Relaxed structures from a DFT study of a free-standing (101) film of 5 cation layers cut from tetragonal (P42/nmc) Hf0.5Zr0.5O2; indexed on a 3.6 × 3.6 × 5.2 Å cell, Hf and Zr in alternate planes, with 1 × (O added as a peroxide) on each face per 45 Å² cell

They can include metastable forms, forms that only their symmetry keeps from distorting, and reference structures, such as a clean host or a free molecule. Many lattices were held, and may come from another functional. Learned potentials proposed many of the starting structures, and made any amorphous part.

A film (10 Hf, 42 O and 10 Zr atoms), relaxed in r2SCAN+rVV10:
62
Lattice="7.1594 0 0 3.5797 6.2971 0 0 0 29" pbc="T T F"
O 2.745 0.811 7.013
O 3.918 0.13 7.582
O 7.072 0.269 7.965
O 5.297 3.712 8.009
O 8.97 3.723 8.035
Zr 1.715 1.501 8.643
Hf 3.557 4.637 8.605
Zr 5.378 1.444 8.749
Hf 7.13 4.567 8.738
O 7.121 2.47 9.254
O 3.555 2.202 9.36
O 5.561 5.871 9.474
O 8.773 5.828 9.566
O 3.598 4.474 10.624
O 7.125 4.419 10.81
O 1.712 1.661 10.982
O 5.411 1.67 10.958
Hf 3.558 2.548 11.546
Hf 7.148 2.541 11.597
Zr 5.367 5.695 11.551
Zr 8.926 5.687 11.611
O 3.564 0.325 12.14
O 7.145 0.22 12.236
O 5.266 3.786 12.435
O 9.018 3.776 12.429
O 7.136 2.386 13.625
O 3.57 2.353 13.664
O 5.382 5.91 13.923
O 8.903 5.932 13.922
Hf 3.553 0.496 14.518
Hf 7.153 0.482 14.503
Zr 5.346 3.641 14.512
Zr 8.935 3.613 14.522
O 3.547 4.537 15.086
O 7.155 4.475 15.145
O 1.731 1.739 15.373
O 5.396 1.727 15.378
O 3.51 0.328 16.569
O 7.203 0.312 16.605
O 5.33 3.904 16.829
O 8.952 3.825 16.868
Zr 5.359 1.566 17.425
Hf 3.549 4.729 17.427
Zr 1.762 1.563 17.493
Hf 7.15 4.719 17.463
O 7.09 2.487 18.027
O 3.607 2.451 18.085
O 8.896 5.969 18.235
O 5.425 5.942 18.397
O 3.458 4.592 19.458
O 7.322 4.529 19.551
O 5.343 1.671 19.746
O 1.75 1.945 19.679
Hf 3.591 2.67 20.254
Zr 8.913 5.85 20.315
Hf 7.083 2.625 20.364
Zr 5.339 5.748 20.438
O 7.175 0.424 20.998
O 3.508 0.456 21.005
O 5.278 3.81 21.091
O 9.325 3.954 21.43
O 8.107 3.333 21.987

A film (10 Hf, 42 O and 10 Zr atoms), relaxed in r2SCAN+rVV10:
62
Lattice="7.1594 0 0 3.5797 6.2971 0 0 0 28.8" pbc="T T F"
O 7.38 1.105 6.999
O 10.248 6.109 7.112
O 3.552 0.248 7.667
O 5.487 3.689 7.74
O 8.893 3.62 7.917
Zr 5.538 1.334 8.211
Hf 7.15 4.667 8.395
Zr 1.893 1.514 8.551
Hf 3.63 4.456 8.556
O 3.751 2.378 9.015
O 5.117 5.843 9.217
O 7.1 2.064 9.298
O 9.104 5.871 9.336
O 7.113 4.457 10.395
O 3.569 4.371 10.593
O 1.904 1.673 10.708
O 5.34 1.589 11.043
Hf 3.631 2.503 11.442
Hf 7.159 2.535 11.379
Zr 5.371 5.659 11.359
Zr 8.972 5.719 11.407
O 7.233 0.278 11.97
O 3.536 0.172 12.052
O 8.843 3.767 12.247
O 5.452 3.802 12.25
O 7.132 2.334 13.489
O 3.591 2.364 13.458
O 8.981 5.942 13.715
O 5.353 5.88 13.786
Hf 3.576 0.455 14.342
Hf 7.178 0.479 14.342
Zr 8.937 3.598 14.322
Zr 5.387 3.632 14.352
O 3.552 4.472 14.945
O 7.19 4.513 14.925
O 1.809 1.731 15.195
O 5.342 1.714 15.215
O 3.523 0.296 16.411
O 7.222 0.311 16.417
O 5.374 3.907 16.639
O 8.943 3.809 16.709
Hf 3.563 4.709 17.238
Zr 5.367 1.549 17.255
Zr 1.782 1.556 17.315
Hf 7.171 4.711 17.311
O 3.626 2.458 17.895
O 7.098 2.46 17.872
O 8.933 5.956 18.062
O 5.424 5.934 18.227
O 3.474 4.577 19.281
O 7.338 4.521 19.379
O 1.775 1.94 19.504
O 5.344 1.657 19.574
Hf 3.606 2.671 20.082
Zr 8.93 5.838 20.146
Hf 7.095 2.604 20.183
Zr 5.356 5.739 20.265
O 3.522 0.434 20.837
O 7.189 0.419 20.82
O 5.298 3.798 20.917
O 9.344 3.947 21.264
O 8.121 3.323 21.801

A film (10 Hf, 42 O and 10 Zr atoms), relaxed in r2SCAN+rVV10:
62
Lattice="7.1594 0 0 3.5797 6.2971 0 0 0 28.7" pbc="T T F"
O 2.754 0.796 7.018
O 3.927 0.12 7.594
O 7.083 0.257 7.973
O 5.311 3.698 8.019
O 8.981 3.714 8.041
Zr 1.728 1.484 8.65
Hf 3.568 4.625 8.615
Hf 7.142 4.554 8.747
Zr 5.392 1.436 8.757
O 7.139 2.455 9.266
O 3.565 2.193 9.364
O 5.572 5.86 9.486
O 8.788 5.816 9.574
O 3.614 4.459 10.635
O 7.134 4.406 10.817
O 1.73 1.648 11.001
O 5.42 1.668 10.961
Hf 3.57 2.539 11.551
Hf 7.163 2.528 11.612
Zr 5.381 5.689 11.57
Zr 8.939 5.669 11.613
O 7.147 0.215 12.23
O 3.589 0.308 12.158
O 5.287 3.772 12.448
O 9.024 3.771 12.443
O 7.164 2.367 13.644
O 3.567 2.344 13.665
O 5.388 5.935 13.916
O 8.925 5.907 13.947
Hf 3.577 0.49 14.522
Hf 7.157 0.47 14.514
Zr 5.356 3.604 14.514
Zr 8.954 3.623 14.549
O 3.594 4.518 15.101
O 7.137 4.476 15.127
O 1.765 1.728 15.408
O 5.387 1.729 15.398
O 3.6 0.317 16.589
O 7.133 0.308 16.595
O 8.954 3.927 16.845
O 5.355 3.816 16.882
Hf 7.14 4.729 17.436
Zr 1.784 1.487 17.473
Zr 5.367 1.598 17.5
Hf 3.588 4.736 17.452
O 3.522 2.429 18.099
O 7.209 2.439 18.088
O 5.372 5.914 18.297
O 8.945 6.028 18.413
O 3.636 4.557 19.473
O 7.099 4.555 19.468
O 1.782 1.623 19.762
O 5.368 2.088 19.771
Hf 3.487 2.635 20.302
Hf 7.244 2.642 20.301
Zr 5.366 5.701 20.44
Zr 8.946 5.744 20.445
O 3.642 0.459 21.013
O 7.088 0.455 21.015
O 8.947 3.782 21.136
O 4.63 4.005 21.682
O 6.104 4.006 21.682
